Relaxed structures from a DFT study of atomic F adsorbed on GaN(0001), with three F for every four top Ga atoms

They can include metastable forms and reference structures, such as a clean host or a free molecule. Learned potentials proposed many of the starting structures, and made any amorphous part.

A slab (F10Ga48H9N48, net moment 1 μB), relaxed in r2SCAN+rVV10 with the first 57 atoms held:
115
Lattice="11.0056 0 0 -5.5028 9.5311 0 0 0 28" pbc="T T F"
H 1.827 0.012 5
H -0.903 1.589 5
H 1.827 3.165 5
H 7.33 3.189 5
H 4.599 4.766 5
H 7.33 6.342 5
H 1.827 6.366 5
H -0.903 7.943 5
H 1.827 9.519 5
N 7.339 0.003 6.02
N 4.586 1.589 5.953
N 10.085 1.589 6.02
N 1.836 3.18 6.02
N 7.339 3.174 6.02
N -0.917 4.766 5.953
N 4.582 4.766 6.02
N -3.667 6.357 6.02
N 1.836 6.351 6.02
N -0.921 7.943 6.02
N 4.586 7.943 5.953
N -3.667 9.528 6.02
Ga 3.708 0.068 6.603
Ga 0.917 1.589 6.64
Ga 6.341 1.589 6.603
Ga 3.708 3.109 6.603
Ga -1.795 3.245 6.603
Ga 0.839 4.766 6.603
Ga 6.42 4.766 6.64
Ga -1.795 6.286 6.603
Ga 3.708 6.422 6.603
Ga 0.917 7.943 6.64
Ga 6.341 7.943 6.603
Ga 3.708 9.463 6.603
N 3.668 0 8.559
N 9.171 0 8.559
N 0.917 1.589 8.559
N 6.42 1.589 8.559
N -1.834 3.177 8.559
N 3.668 3.177 8.559
N 0.917 4.766 8.559
N 6.42 4.766 8.559
N -1.834 6.354 8.559
N 3.668 6.354 8.559
N -4.586 7.943 8.559
N 0.917 7.943 8.559
Ga 1.834 0 9.197
Ga 7.337 0 9.197
Ga -0.917 1.589 9.197
Ga 4.586 1.589 9.197
Ga 1.834 3.177 9.197
Ga 7.337 3.177 9.197
Ga -0.917 4.766 9.197
Ga 4.586 4.766 9.197
Ga -3.668 6.354 9.197
Ga 1.834 6.354 9.197
Ga -0.917 7.943 9.197
Ga 4.586 7.943 9.197
N 4.585 1.59 11.093
N 1.816 3.145 11.119
N 7.318 3.209 11.118
N -0.918 4.766 11.095
N -0.879 7.943 11.119
N 7.344 0.001 11.155
N 10.084 1.584 11.156
N 4.581 4.773 11.154
N -3.671 6.362 11.154
N 1.841 6.354 11.156
N 4.585 7.944 11.207
N -3.672 9.524 11.154
Ga 3.696 0 11.748
Ga 6.406 1.613 11.75
Ga 0.909 1.573 11.837
Ga -1.849 3.202 11.753
Ga 3.655 3.155 11.75
Ga 0.903 4.742 11.751
Ga 6.412 4.782 11.835
Ga -1.806 6.356 11.752
Ga 0.936 7.944 11.842
Ga 9.164 0.015 11.865
Ga 3.661 6.342 11.865
Ga -4.571 7.943 11.864
N 6.373 1.676 13.635
N 3.618 3.101 13.637
N 9.117 3.261 13.642
N 0.871 4.679 13.637
N -1.736 6.363 13.639
N -1.737 9.529 13.633
N 0.893 1.541 13.808
N 6.394 4.816 13.802
N 0.976 7.944 13.815
N 9.145 0.051 13.87
N 3.642 6.309 13.87
N -4.531 7.943 13.87
Ga 2.012 0.023 14.402
Ga 7.232 0.147 14.408
Ga -0.978 1.755 14.398
Ga 1.831 3.168 14.41
Ga 7.327 3.19 14.409
Ga 4.524 4.609 14.398
Ga 1.728 6.213 14.405
Ga -3.495 6.33 14.397
Ga -0.902 7.949 14.409
Ga 4.586 7.947 14.438
Ga 4.584 1.59 14.482
Ga -0.917 4.769 14.488
F 5.666 0.214 15.674
F 2.852 1.348 15.67
F 8.055 1.891 15.677
F -0.268 3.125 15.678
F 5.243 3.239 15.673
F 2.564 4.464 15.676
F -2.665 5.025 15.676
F 0.167 6.14 15.677
F -2.389 7.962 15.677
F 4.582 7.946 16.21

A slab (F10Ga48H9N48, net moment 1 μB), relaxed in r2SCAN+rVV10 with the first 57 atoms held:
115
Lattice="11.0056 0 0 -5.5028 9.5311 0 0 0 28" pbc="T T F"
H 1.827 0.012 5
H -0.903 1.589 5
H 1.827 3.165 5
H 7.33 3.189 5
H 4.599 4.766 5
H 7.33 6.342 5
H 1.827 6.366 5
H -0.903 7.943 5
H 1.827 9.519 5
N 7.339 0.003 6.02
N 4.586 1.589 5.953
N 10.085 1.589 6.02
N 1.836 3.18 6.02
N 7.339 3.174 6.02
N -0.917 4.766 5.953
N 4.582 4.766 6.02
N -3.667 6.357 6.02
N 1.836 6.351 6.02
N -0.921 7.943 6.02
N 4.586 7.943 5.953
N -3.667 9.528 6.02
Ga 3.708 0.068 6.603
Ga 0.917 1.589 6.64
Ga 6.341 1.589 6.603
Ga 3.708 3.109 6.603
Ga -1.795 3.245 6.603
Ga 0.839 4.766 6.603
Ga 6.42 4.766 6.64
Ga -1.795 6.286 6.603
Ga 3.708 6.422 6.603
Ga 0.917 7.943 6.64
Ga 6.341 7.943 6.603
Ga 3.708 9.463 6.603
N 3.668 0 8.559
N 9.171 0 8.559
N 0.917 1.589 8.559
N 6.42 1.589 8.559
N -1.834 3.177 8.559
N 3.668 3.177 8.559
N 0.917 4.766 8.559
N 6.42 4.766 8.559
N -1.834 6.354 8.559
N 3.668 6.354 8.559
N -4.586 7.943 8.559
N 0.917 7.943 8.559
Ga 1.834 0 9.197
Ga 7.337 0 9.197
Ga -0.917 1.589 9.197
Ga 4.586 1.589 9.197
Ga 1.834 3.177 9.197
Ga 7.337 3.177 9.197
Ga -0.917 4.766 9.197
Ga 4.586 4.766 9.197
Ga -3.668 6.354 9.197
Ga 1.834 6.354 9.197
Ga -0.917 7.943 9.197
Ga 4.586 7.943 9.197
N 1.867 0.002 11.118
N 1.832 3.174 11.092
N -0.935 4.735 11.12
N 4.57 4.795 11.119
N 7.336 6.351 11.092
N 4.594 1.591 11.156
N 10.089 1.579 11.155
N 7.328 3.173 11.154
N 1.826 6.362 11.155
N -0.906 7.94 11.155
N 4.584 7.951 11.157
N 1.833 9.529 11.206
Ga 3.686 0 11.832
Ga 0.945 1.588 11.756
Ga 3.655 3.201 11.75
Ga 9.162 3.161 11.83
Ga 0.903 4.742 11.751
Ga 6.405 4.789 11.756
Ga -1.847 6.33 11.751
Ga 3.66 6.37 11.833
Ga -4.558 7.943 11.75
Ga 9.187 -0.001 11.865
Ga 6.411 1.602 11.864
Ga 0.909 7.929 11.871
N 1.015 1.584 13.641
N 3.622 3.264 13.636
N 0.865 4.684 13.637
N 6.367 4.848 13.641
N -1.879 6.269 13.637
N -4.487 7.946 13.636
N 3.724 0.001 13.804
N 9.143 3.128 13.801
N 3.641 6.402 13.805
N 9.225 0 13.871
N 6.393 1.635 13.87
N 0.891 7.896 13.875
Ga 1.848 0 14.409
Ga 7.338 0.002 14.442
Ga -0.744 1.615 14.399
Ga 4.478 1.73 14.4
Ga 7.273 3.34 14.398
Ga -0.924 4.754 14.409
Ga 4.579 4.777 14.407
Ga 1.769 6.192 14.401
Ga -1.025 7.806 14.4
Ga 4.762 7.92 14.401
Ga 1.835 3.178 14.485
Ga -3.668 6.355 14.485
F 2.924 1.794 15.674
F 0.084 2.927 15.674
F 5.317 3.486 15.675
F 7.996 4.715 15.673
F 2.485 4.812 15.674
F -0.18 6.04 15.677
F 5.596 6.609 15.675
F -2.577 7.737 15.674
F -5.142 9.525 15.676
F 7.339 0.005 16.213

A slab (F9Ga48H9N48), relaxed in r2SCAN+rVV10 with the first 57 atoms held:
114
Lattice="11.0056 0 0 -5.5028 9.5311 0 0 0 28" pbc="T T F"
H 1.827 0.012 5
H -0.903 1.589 5
H 1.827 3.165 5
H 7.33 3.189 5
H 4.599 4.766 5
H 7.33 6.342 5
H 1.827 6.366 5
H -0.903 7.943 5
H 1.827 9.519 5
N 7.339 0.003 6.02
N 4.586 1.589 5.953
N 10.085 1.589 6.02
N 1.836 3.18 6.02
N 7.339 3.174 6.02
N -0.917 4.766 5.953
N 4.582 4.766 6.02
N -3.667 6.357 6.02
N 1.836 6.351 6.02
N -0.921 7.943 6.02
N 4.586 7.943 5.953
N -3.667 9.528 6.02
Ga 3.708 0.068 6.603
Ga 0.917 1.589 6.64
Ga 6.341 1.589 6.603
Ga 3.708 3.109 6.603
Ga -1.795 3.245 6.603
Ga 0.839 4.766 6.603
Ga 6.42 4.766 6.64
Ga -1.795 6.286 6.603
Ga 3.708 6.422 6.603
Ga 0.917 7.943 6.64
Ga 6.341 7.943 6.603
Ga 3.708 9.463 6.603
N 3.668 0 8.559
N 9.171 0 8.559
N 0.917 1.589 8.559
N 6.42 1.589 8.559
N -1.834 3.177 8.559
N 3.668 3.177 8.559
N 0.917 4.766 8.559
N 6.42 4.766 8.559
N -1.834 6.354 8.559
N 3.668 6.354 8.559
N -4.586 7.943 8.559
N 0.917 7.943 8.559
Ga 1.834 0 9.197
Ga 7.337 0 9.197
Ga -0.917 1.589 9.197
Ga 4.586 1.589 9.197
Ga 1.834 3.177 9.197
Ga 7.337 3.177 9.197
Ga -0.917 4.766 9.197
Ga 4.586 4.766 9.197
Ga -3.668 6.354 9.197
Ga 1.834 6.354 9.197
Ga -0.917 7.943 9.197
Ga 4.586 7.943 9.197
N 4.613 1.594 11.111
N 1.829 3.137 11.121
N 7.342 3.196 11.14
N -0.936 4.752 11.121
N 4.569 4.779 11.12
N 1.839 6.341 11.141
N -3.674 6.391 11.121
N -0.887 7.938 11.11
N 1.835 0.002 11.155
N 10.085 1.586 11.194
N 4.581 7.945 11.196
N 1.826 9.529 11.174
Ga 3.701 0.001 11.73
Ga 3.674 3.164 11.729
Ga 0.906 4.731 11.716
Ga 6.409 4.801 11.722
Ga -1.829 6.367 11.727
Ga 6.425 1.619 11.805
Ga 9.161 3.188 11.837
Ga 3.659 6.345 11.837
Ga 0.922 7.914 11.813
Ga 9.152 0 11.859
Ga 0.923 1.573 11.855
Ga -4.58 7.959 11.85
N 3.795 0.001 13.616
N 3.689 3.142 13.631
N 0.869 4.641 13.61
N 6.37 4.893 13.615
N -1.814 6.389 13.629
N 6.442 1.688 13.768
N 9.136 3.226 13.833
N 3.632 6.306 13.832
N 0.937 7.846 13.778
N 9.105 0.001 13.859
N 0.945 1.554 13.855
N -4.557 7.98 13.852
Ga 1.915 3.178 14.336
Ga 4.586 4.676 14.314
Ga -0.915 4.855 14.312
Ga -3.587 6.356 14.338
Ga 2.05 0.002 14.424
Ga 7.201 0.004 14.35
Ga 4.581 1.59 14.393
Ga 10.073 1.606 14.435
Ga 7.25 3.377 14.383
Ga 1.747 6.155 14.383
Ga -0.927 7.94 14.388
Ga 4.57 7.927 14.434
F 5.5 3.518 15.644
F -0.006 6.003 15.646
F 5.893 0.016 15.739
F 3.07 1.429 15.664
F 2.443 4.505 15.665
F 7.948 5.028 15.665
F -2.433 8.098 15.663
F -0.933 1.776 16.195
F 4.571 7.752 16.193
